Relaxed surfaces of ZnFe3Ni4 (P4/mmm)

Miller indices refer to the conventional cell with roughly a = 5.0 Å, c = 3.6 Å. A slab's termination, or an adsorbate's site, needn't be the most stable one. Unless it was free, the lattice is the bulk crystal's, which may come from another functional.

A (201) slab (18 Fe, 24 Ni and 6 Zn atoms, net moment 69.6 μB), relaxed in r2SCAN:
48
Lattice="5.156 0 0 0 8.5688 0 0 0 24.4533" pbc="T T F"
Zn 0 5.581 6.902
Fe 0 1.319 7.073
Fe 2.578 1.296 7.053
Fe 2.578 5.605 7.089
Ni 1.291 3.435 7.176
Ni 3.865 3.435 7.176
Ni 1.293 7.721 7.176
Ni 3.863 7.721 7.176
Ni 1.313 1.753 9.103
Ni 3.843 1.753 9.103
Fe 0 3.913 9.139
Ni 1.291 6.02 9.114
Ni 3.865 6.02 9.114
Fe 2.578 3.898 9.183
Zn 0 8.203 9.181
Fe 2.578 8.172 9.15
Ni 1.302 0.205 11.218
Ni 3.854 0.205 11.218
Zn 0 2.349 11.179
Fe 2.578 2.344 11.209
Ni 1.297 4.504 11.196
Ni 3.859 4.504 11.196
Fe 0 6.629 11.191
Fe 2.578 6.629 11.191
Fe 2.578 5.116 13.244
Ni 1.302 7.256 13.235
Ni 3.854 7.256 13.235
Fe 0 0.832 13.262
Fe 2.578 0.832 13.263
Ni 1.297 2.957 13.257
Ni 3.859 2.957 13.257
Zn 0 5.112 13.274
Ni 1.291 1.441 15.339
Ni 3.865 1.441 15.339
Fe 0 3.548 15.314
Fe 2.578 3.563 15.27
Zn 0 7.826 15.273
Fe 2.578 7.858 15.303
Ni 1.313 5.708 15.351
Ni 3.843 5.708 15.351
Ni 1.291 4.026 17.277
Ni 3.865 4.026 17.277
Ni 1.293 8.309 17.277
Ni 3.863 8.309 17.277
Fe 2.578 1.856 17.364
Fe 0 6.142 17.38
Fe 2.578 6.165 17.401
Zn 0 1.88 17.552

A (111) slab (15 Fe, 20 Ni and 5 Zn atoms, net moment 58.3 μB), relaxed in r2SCAN with the first 16 atoms held:
40
Lattice="6.1883 0 0 1.8923 5.8918 0 0 0 25.3788" pbc="T T F"
Ni 0.374 0.273 10.802
Zn 2.404 1.753 10.813
Ni 4.433 3.232 10.823
Fe 6.444 4.699 10.813
Fe 4.552 1.063 12.06
Ni 6.562 2.548 12.06
Fe 2.404 4.009 12.06
Ni 4.433 5.469 12.06
Zn 0.511 0.373 13.308
Ni 2.541 1.853 13.319
Fe 4.552 3.319 13.308
Ni 6.562 4.785 13.297
Ni 4.67 1.169 14.555
Fe 6.7 2.629 14.555
Ni 2.541 4.089 14.555
Fe 4.552 5.575 14.555
Fe 4.325 0.841 7.153
Ni 6.359 2.361 7.245
Fe 2.123 3.861 7.153
Ni 4.193 5.332 7.245
Ni 2.316 1.689 8.239
Fe 0.283 0.206 8.308
Zn 4.307 3.141 8.253
Ni 6.351 4.631 8.292
Ni 4.448 0.97 9.554
Fe 6.453 2.463 9.584
Ni 2.284 3.938 9.554
Fe 4.318 5.391 9.584
Ni 0.64 0.467 15.825
Fe 2.656 1.937 15.786
Ni 4.673 3.407 15.786
Zn 6.701 4.886 15.762
Fe 4.799 1.279 17.087
Ni 6.828 2.705 17.076
Fe 2.685 4.178 17.087
Ni 4.663 5.674 17.076
Ni 6.905 5.034 18.133
Fe 0.83 0.605 18.215
Ni 2.829 2.063 18.156
Zn 4.884 3.561 18.344

A (101) slab (24 Fe, 32 Ni and 8 Zn atoms, net moment 93.2 μB), relaxed in r2SCAN:
64
Lattice="5.156 0 0 0 12.3765 0 0 0 25.5447" pbc="T T F"
Fe 2.578 10.323 7.225
Fe 0 10.549 7.261
Ni 1.272 6.013 7.944
Ni 3.884 6.013 7.944
Ni 1.323 12.354 7.975
Ni 3.833 12.354 7.975
Zn 0 2.04 8.28
Zn 0 8.107 8.277
Fe 2.578 2.018 8.499
Fe 2.578 7.985 8.498
Ni 1.282 3.927 9.205
Ni 3.874 3.927 9.205
Ni 1.303 10.033 9.221
Ni 3.853 10.033 9.221
Fe 0 5.971 9.935
Fe 0 12.092 9.948
Fe 2.578 5.923 9.964
Fe 2.578 12.057 10
Ni 1.289 1.728 10.561
Ni 3.868 1.728 10.561
Ni 1.289 7.945 10.656
Ni 3.867 7.945 10.656
Zn 0 3.779 11.329
Fe 2.578 3.761 11.293
Fe 2.578 9.949 11.366
Zn 0 9.962 11.361
Ni 1.301 5.807 12.071
Ni 3.855 5.807 12.071
Ni 1.299 12.008 12.068
Ni 3.857 12.008 12.068
Fe 0 1.648 12.733
Fe 2.578 1.651 12.737
Fe 0 7.814 12.812
Fe 2.578 7.81 12.808
Ni 1.301 3.655 13.473
Ni 3.855 3.655 13.473
Ni 1.299 9.83 13.476
Ni 3.857 9.83 13.476
Zn 0 5.683 14.216
Zn 0 11.876 14.184
Fe 2.578 11.889 14.179
Fe 2.578 5.701 14.252
Ni 1.289 1.517 14.889
Ni 3.867 1.517 14.889
Ni 1.289 7.734 14.984
Ni 3.868 7.734 14.984
Fe 2.578 9.781 15.545
Fe 0 3.49 15.61
Fe 2.578 3.539 15.581
Fe 0 9.746 15.596
Ni 1.282 5.535 16.339
Ni 3.874 5.535 16.339
Ni 1.303 11.805 16.324
Ni 3.853 11.805 16.324
Fe 2.578 1.477 17.046
Fe 2.578 7.444 17.045
Zn 0 1.354 17.268
Zn 0 7.422 17.265
Ni 1.272 3.449 17.6
Ni 3.884 3.449 17.6
Ni 1.323 9.484 17.569
Ni 3.833 9.484 17.569
Fe 0 11.289 18.283
Fe 2.578 11.515 18.32

A (001) slab (9 Fe, 12 Ni and 3 Zn atoms, net moment 35.1 μB), relaxed in r2SCAN with the first 8 atoms held:
24
Lattice="5.156 0 0 0 5.156 0 0 0 22.695" pbc="T T F"
Zn 0 0 10.492
Fe 2.578 0 10.492
Fe 0 2.578 10.492
Fe 2.578 2.578 10.492
Ni 1.3 1.3 12.203
Ni 3.856 1.3 12.203
Ni 1.3 3.856 12.203
Ni 3.856 3.856 12.203
Zn 0 0 6.975
Fe 2.578 0 7.057
Fe 0 2.578 7.057
Fe 2.578 2.578 7.226
Ni 1.284 1.284 8.774
Ni 3.872 1.284 8.774
Ni 1.284 3.872 8.774
Ni 3.872 3.872 8.774
Zn 0 0 13.897
Fe 2.578 2.578 13.921
Fe 2.578 0 13.96
Fe 0 2.578 13.96
Ni 1.296 1.296 15.537
Ni 3.86 1.296 15.537
Ni 1.296 3.86 15.537
Ni 3.86 3.86 15.537
